Relaxed structures: Pm-3m ScAl3(111) on R-3 Mo3Te4(10-11)

5 cells of ScAl3(111) on 3 of Mo3Te4(10-11), with [1-21] along [1-210]; the film is strained by +2.9% and +2.3% in the plane and −1.0% along its normal. The learned potential PET-MAD placed the film on the substrate, for up to three pairs of terminations. DFT then relaxed up to 6 Å on each side of the interface, with the rest of the substrate held and the rest of the film rigid, and the same atoms of each slab alone.

The interface (75 Al, 36 Mo, 25 Sc and 48 Te atoms), relaxed in r2SCAN+rVV10:
184
Lattice="-7.424 7.1072 0 -6.494 -14.2145 0 0 0 38.4" pbc="T T F"
Te -5.327 -10.482 7.332
Te -5.637 -3.375 7.332
Te -5.947 3.732 7.332
Te -8.781 -9.19 8.008
Te -9.091 -2.083 8.008
Te -1.977 -2.083 8.008
Te -11.797 -6.829 8.304
Te -4.683 -6.829 8.304
Mo -10.443 -4.419 8.338
Mo -3.329 -4.419 8.338
Te -4.993 0.279 8.304
Mo -3.639 2.688 8.338
Te -8.207 -5.779 9.171
Te -8.517 1.329 9.171
Te -1.403 1.329 9.171
Mo -11.112 -9.379 9.487
Mo -11.422 -2.272 9.487
Mo -4.308 -2.272 9.487
Mo -5.349 -11.711 9.777
Mo -5.659 -4.604 9.777
Mo -5.969 2.504 9.777
Mo -8.88 -10.524 10.4
Mo -9.19 -3.417 10.4
Mo -2.076 -3.417 10.4
Mo -10.566 -5.809 10.648
Mo -3.452 -5.809 10.648
Mo -3.762 1.299 10.648
Te -6.319 -9.368 10.945
Te -6.629 -2.261 10.945
Te -6.939 4.846 10.945
Te -9.881 -8.341 11.791
Te -10.191 -1.233 11.791
Te -3.077 -1.233 11.791
Mo -11.504 -3.635 11.898
Mo -4.39 -3.635 11.898
Mo -4.7 3.473 11.898
Te -12.861 -6.003 12.121
Te -5.747 -6.003 12.121
Te -6.057 1.104 12.121
Te -8.794 -11.878 12.777
Te -9.104 -4.771 12.777
Te -9.414 2.336 12.777
Te -5.124 -10.091 14.453
Te -5.434 -2.984 14.453
Te -5.744 4.123 14.453
Te -8.489 -8.846 15.031
Te -8.762 -1.762 15.11
Te -1.695 -1.785 15.065
Mo -3.032 -4.168 15.345
Mo -3.337 2.964 15.342
Te -4.375 -6.569 15.427
Te -11.452 -6.491 15.442
Mo -10.125 -4.115 15.366
Te -4.645 0.552 15.474
Te -7.551 -12.573 16.175
Te -7.861 -5.444 16.196
Te -8.163 1.607 16.157
Mo -10.778 -9.065 16.532
Mo -11.061 -1.98 16.638
Mo -3.96 -2.002 16.614
Mo -12.426 -4.311 16.846
Mo -5.29 -4.349 16.845
Mo -5.609 2.789 16.825
Mo -8.491 -10.207 17.366
Mo -1.699 -3.174 17.398
Mo -8.797 -3.103 17.462
Mo -3.042 -5.574 17.65
Mo -10.164 -5.44 17.7
Mo -3.336 1.627 17.687
Te -5.915 -9.14 18.138
Te -6.571 5.132 18.057
Te -6.194 -2.059 18.179
Te -9.399 -7.997 18.727
Te -2.604 -0.963 18.87
Te -9.682 -0.945 18.908
Mo -4.3 3.852 18.931
Mo -3.92 -3.451 19.045
Te -12.515 -5.759 19.099
Te -5.328 -5.897 19.159
Te -5.585 1.375 19.223
Mo -11.14 -3.314 19.287
Te -8.862 2.472 19.64
Te -8.333 -11.477 19.717
Te -8.588 -4.448 19.724
Al -11.273 -9.017 21.512
Al -5.156 -2.574 21.541
Sc -8.103 -1.928 21.54
Al -5.557 -10.393 21.602
Sc -6.37 -7.52 21.63
Al -11.008 -1.27 21.587
Al -4.393 -5.232 21.667
Al -3.036 -0.463 21.737
Sc -3.993 2.366 21.673
Al -8.44 -9.584 21.82
Al -9.295 -6.988 21.834
Sc -12.123 -6.154 21.831
Al -6.116 0.231 21.765
Al -6.827 3.117 21.815
Al -7.679 5.967 21.819
Al -7.552 -12.758 21.948
Al -10.261 -3.968 21.873
Sc -2.309 -3.241 21.88
Al -8.744 0.918 21.869
Al -7.069 -4.674 21.974
Al -10.053 -10.159 24.028
Al -5.137 -8.764 24.029
Sc -3.135 -6.619 23.97
Al -9.714 -2.347 24.045
Sc -4.77 -0.944 24.033
Sc -7.149 -10.899 24.068
Al -7.97 -8.035 24.115
Al -10.883 -7.373 24.116
Al -5.975 -5.965 24.114
Sc -8.886 -5.205 24.097
Al -11.745 -4.477 24.122
Al -3.999 -3.763 24.091
Al -6.859 -3.025 24.094
Al -1.878 -1.614 24.125
Al -7.668 -0.316 24.119
Al -2.767 1.231 24.107
Al -5.598 1.89 24.062
Al -8.48 2.606 24.104
Sc -6.431 4.737 24.109
Al -6.295 -13.77 24.174
Al -5.954 -12.075 26.425
Al -8.831 -11.365 26.425
Al -6.789 -9.232 26.425
Sc -9.666 -8.522 26.425
Al -12.543 -7.811 26.425
Al -4.748 -7.1 26.425
Al -7.625 -6.39 26.425
Al -10.501 -5.679 26.425
Al -2.707 -4.968 26.425
Sc -5.584 -4.257 26.425
Al -8.46 -3.547 26.425
Sc -11.337 -2.836 26.425
Al -3.542 -2.125 26.425
Al -6.419 -1.414 26.425
Al -9.296 -0.704 26.425
Sc -1.501 0.007 26.425
Al -4.378 0.718 26.425
Sc -7.254 1.428 26.425
Al -5.213 3.561 26.425
Al -8.09 4.271 26.425
Sc -6.39 -7.575 28.73
Sc -12.143 -6.153 28.73
Sc -2.308 -3.311 28.73
Sc -8.061 -1.889 28.73
Sc -3.979 2.375 28.73
Al -7.598 -12.56 28.78
Al -5.541 -10.414 28.78
Al -8.443 -9.694 28.781
Al -11.294 -8.992 28.78
Al -9.269 -6.874 28.78
Al -4.361 -5.429 28.781
Al -7.211 -4.728 28.78
Al -10.114 -4.008 28.781
Al -5.187 -2.61 28.78
Al -10.94 -1.189 28.78
Al -3.129 -0.463 28.78
Al -6.032 0.257 28.781
Al -8.882 0.958 28.78
Al -6.857 3.076 28.78
Al -7.702 5.942 28.781
Al -6.398 -13.738 31.138
Sc -7.201 -10.886 31.078
Al -10.066 -10.14 31.138
Al -5.12 -8.789 31.143
Al -8.069 -8.052 31.138
Al -10.873 -7.367 31.143
Sc -3.119 -6.622 31.078
Al -5.983 -5.876 31.138
Sc -8.872 -5.2 31.078
Al -11.736 -4.454 31.138
Al -3.986 -3.788 31.138
Al -6.79 -3.103 31.143
Al -9.739 -2.366 31.138
Al -1.901 -1.611 31.138
Sc -4.79 -0.936 31.078
Al -7.654 -0.19 31.138
Al -2.708 1.161 31.143
Al -5.657 1.898 31.138
Al -8.461 2.583 31.143
Sc -6.46 4.75 31.078

The strained slab of Pm-3m ScAl3(111) alone (75 Al and 25 Sc atoms), relaxed in r2SCAN+rVV10:
100
Lattice="-7.424 7.1072 0 -6.494 -14.2145 0 0 0 23.04" pbc="T T F"
Al -7.582 -12.597 6.739
Al -5.488 -10.408 6.734
Al -8.443 -9.671 6.745
Al -11.242 -8.986 6.734
Al -9.252 -6.912 6.739
Al -4.361 -5.407 6.745
Al -7.159 -4.722 6.734
Al -10.114 -3.985 6.745
Al -5.17 -2.647 6.739
Al -10.923 -1.226 6.739
Al -3.077 -0.458 6.734
Al -6.032 0.279 6.745
Al -8.83 0.964 6.734
Al -6.841 3.038 6.739
Al -7.703 5.965 6.745
Sc -6.364 -7.576 6.876
Sc -12.117 -6.155 6.876
Sc -2.282 -3.312 6.876
Sc -8.035 -1.891 6.876
Sc -3.953 2.374 6.876
Al -6.369 -13.741 9.152
Sc -7.177 -10.893 9.189
Al -10.045 -10.15 9.155
Al -5.112 -8.782 9.155
Al -8.039 -8.056 9.152
Al -10.865 -7.361 9.155
Sc -3.095 -6.629 9.19
Al -5.963 -5.885 9.155
Sc -8.848 -5.208 9.19
Al -11.716 -4.464 9.155
Al -3.957 -3.791 9.152
Al -6.783 -3.097 9.155
Al -9.71 -2.37 9.152
Al -1.88 -1.621 9.155
Sc -4.765 -0.943 9.19
Al -7.634 -0.2 9.155
Al -2.7 1.168 9.156
Al -5.628 1.895 9.152
Al -8.454 2.589 9.155
Sc -6.436 4.743 9.19
Al -5.943 -12.073 11.519
Al -8.819 -11.362 11.519
Al -6.778 -9.23 11.519
Sc -9.655 -8.519 11.519
Al -12.531 -7.809 11.519
Al -4.737 -7.098 11.519
Al -7.614 -6.387 11.519
Al -10.49 -5.676 11.519
Al -2.696 -4.966 11.519
Sc -5.572 -4.255 11.519
Al -8.449 -3.544 11.519
Sc -11.326 -2.834 11.519
Al -3.531 -2.123 11.519
Al -6.408 -1.412 11.519
Al -9.284 -0.701 11.519
Sc -1.49 0.009 11.519
Al -4.367 0.72 11.519
Sc -7.243 1.431 11.519
Al -5.202 3.563 11.519
Al -8.079 4.274 11.519
Sc -6.379 -7.572 13.824
Sc -12.132 -6.151 13.824
Sc -2.297 -3.308 13.824
Sc -8.05 -1.887 13.824
Sc -3.967 2.378 13.824
Al -7.587 -12.558 13.874
Al -5.53 -10.411 13.874
Al -8.432 -9.691 13.874
Al -11.283 -8.99 13.874
Al -9.258 -6.872 13.874
Al -4.349 -5.427 13.874
Al -7.2 -4.726 13.874
Al -10.103 -4.005 13.874
Al -5.176 -2.608 13.874
Al -10.929 -1.186 13.874
Al -3.118 -0.461 13.874
Al -6.02 0.259 13.874
Al -8.871 0.96 13.874
Al -6.846 3.078 13.874
Al -7.691 5.945 13.874
Al -6.386 -13.736 16.232
Sc -7.19 -10.883 16.172
Al -10.054 -10.138 16.232
Al -5.108 -8.787 16.237
Al -8.057 -8.05 16.232
Al -10.862 -7.365 16.237
Sc -3.108 -6.619 16.172
Al -5.972 -5.874 16.232
Sc -8.861 -5.198 16.172
Al -11.725 -4.452 16.232
Al -3.975 -3.785 16.232
Al -6.779 -3.101 16.237
Al -9.728 -2.364 16.232
Al -1.89 -1.609 16.232
Sc -4.779 -0.933 16.172
Al -7.643 -0.188 16.232
Al -2.697 1.163 16.237
Al -5.646 1.9 16.232
Al -8.45 2.585 16.237
Sc -6.449 4.752 16.172
